Relaxed structures from a DFT study of the aqueous half-reaction [Cu(C7H3NO4)(H2O)2] + e⁻ ⇌ [Cu(C7H3NO4)(H2O)2]⁻; ligand, in any protonation state: dipicolinate

They can include metastable forms and fragments. Learned potentials proposed many of the starting structures.

A dissolved species (7 C, 1 Cu, 5 H, 1 N and 5 O atoms, charge -1, singlet), relaxed in B3LYP-D4 in a continuum of water:
19
pbc="F F F"
Cu -1.954 0.088 -0.338
N -0.016 0.028 0.003
C 0.846 0.134 -1.024
C 0.255 0.295 -2.428
O -1.003 0.302 -2.525
O 1.067 0.41 -3.378
C 2.227 0.098 -0.815
C 2.712 -0.051 0.484
C 1.805 -0.16 1.538
C 0.436 -0.117 1.261
C -0.608 -0.233 2.376
O -0.176 -0.369 3.547
O -1.822 -0.184 2.036
H 2.902 0.187 -1.666
H 3.787 -0.081 0.674
H 2.142 -0.279 2.567
O -3.909 0.226 -0.69
H -4.203 -0.068 -1.567
H -4.489 -0.225 -0.055

A dissolved species (7 C, 1 Cu, 5 H, 1 N and 5 O atoms, charge -1, singlet), relaxed in B3LYP-D4 in a continuum of water:
19
pbc="F F F"
Cu -1.125 2.137 -0.113
N -0.094 0.184 -0.137
C 0.29 -0.035 -1.405
C -0.126 0.997 -2.45
O -0.752 2.033 -2.033
O 0.162 0.788 -3.642
C 1.039 -1.155 -1.774
C 1.417 -2.059 -0.782
C 1.036 -1.813 0.535
C 0.266 -0.677 0.826
C -0.175 -0.426 2.271
O -1.21 0.275 2.474
O 0.514 -0.965 3.166
H 1.319 -1.302 -2.816
H 2.005 -2.945 -1.033
H 1.319 -2.491 1.34
O -1.686 2.698 1.681
H -2.617 2.954 1.771
H -1.583 1.802 2.121

A dissolved species with 12 outer waters (7 C, 1 Cu, 29 H, 1 N and 17 O atoms, charge -1, singlet), relaxed in B3LYP-D4 in a continuum of water:
55
pbc="F F F"
Cu 0.022 0.03 -0.608
N 1.934 -0.121 -0.116
C 2.857 -0.061 -1.092
C 2.348 0.061 -2.521
O 1.089 0.103 -2.673
O 3.189 0.106 -3.447
C 4.225 -0.111 -0.813
C 4.639 -0.227 0.514
C 3.674 -0.297 1.517
C 2.322 -0.241 1.166
C 1.235 -0.321 2.229
O 1.602 -0.52 3.416
O 0.041 -0.184 1.846
H 4.943 -0.059 -1.63
H 5.701 -0.265 0.762
H 3.951 -0.393 2.566
O -1.908 0.323 -0.846
H -2.199 0.449 -1.797
H -2.465 -0.4 -0.447
O -2.252 -1.187 2.905
H -1.401 -0.829 2.547
H -2.775 -0.379 3.12
O -3.271 -1.643 0.387
H -2.966 -1.542 1.324
H -4.23 -1.507 0.416
O 0.242 -1.83 -4.499
H 0.82 -1.457 -5.2
H 0.435 -1.227 -3.748
O -0.449 -1.261 5.13
H -1.202 -1.36 4.51
H 0.299 -1.008 4.534
O -1.654 2.047 1.451
H -1.935 1.683 0.587
H -0.963 1.41 1.726
O -3.526 1.256 3.302
H -4.412 1.293 2.911
H -2.925 1.636 2.613
O -0.762 1.135 6.404
H -0.629 0.997 7.354
H -0.708 0.229 6.002
O 2.199 -0.421 -5.959
H 2.555 -0.157 -5.073
H 1.826 0.393 -6.33
O -0.201 1.803 -4.338
H 0.35 1.175 -3.808
H -0.052 1.544 -5.26
O -2.588 0.738 -3.384
H -1.791 1.181 -3.76
H -2.62 -0.128 -3.858
O 1.601 1.851 5.023
H 0.792 1.69 5.557
H 1.662 1.055 4.458
O -2.466 -1.687 -4.709
H -1.476 -1.758 -4.722
H -2.726 -1.602 -5.639

A dissolved species with 12 outer waters (7 C, 1 Cu, 29 H, 1 N and 17 O atoms, charge -1, singlet), relaxed in B3LYP-D4 in a continuum of water:
55
pbc="F F F"
Cu -0.136 0.561 0.267
N 0.595 1.099 -1.508
C 1.364 0.194 -2.147
C 1.542 -1.145 -1.456
O 1.051 -1.246 -0.286
O 2.136 -2.061 -2.066
C 1.961 0.474 -3.375
C 1.767 1.733 -3.948
C 0.981 2.669 -3.279
C 0.405 2.307 -2.059
C -0.469 3.256 -1.259
O -1.715 3.111 -1.358
O 0.127 4.097 -0.532
H 2.57 -0.286 -3.865
H 2.228 1.98 -4.907
H 0.807 3.665 -3.689
O -1.955 0.309 1.184
H -2.39 1.203 1.231
H -1.839 -0.018 2.118
O -0.959 -3.098 0.026
H -1.762 -2.623 -0.283
H -0.243 -2.431 -0.084
O -2.985 -1.303 -0.724
H -2.721 -0.729 0.04
H -3.917 -1.523 -0.575
O 0.904 1.456 2.029
H 0.395 2.278 2.233
H 0.835 0.897 2.818
O 2.213 -2.45 1.916
H 2.457 -3.359 1.625
H 1.874 -2.021 1.098
O -1.438 -0.675 3.621
H -2.202 -0.884 4.179
H -1.056 -1.556 3.356
O -2.937 2.817 1.124
H -2.629 3.002 0.207
H -2.24 3.239 1.67
O -0.372 -3 2.761
H -0.735 -3.106 1.852
H 0.581 -2.805 2.588
O 2.716 -5.015 0.937
H 2.139 -4.916 0.136
H 2.278 -5.687 1.48
O 2.629 3.141 0.411
H 1.823 3.54 0.02
H 2.268 2.459 1.007
O -0.514 3.795 2.129
H -0.286 4.063 1.206
H -0.271 4.545 2.692
O 1.169 -4.536 -1.273
H 0.304 -4.255 -0.911
H 1.575 -3.685 -1.567
O -2.743 0.825 -2.652
H -2.813 0.107 -1.991
H -2.366 1.592 -2.168
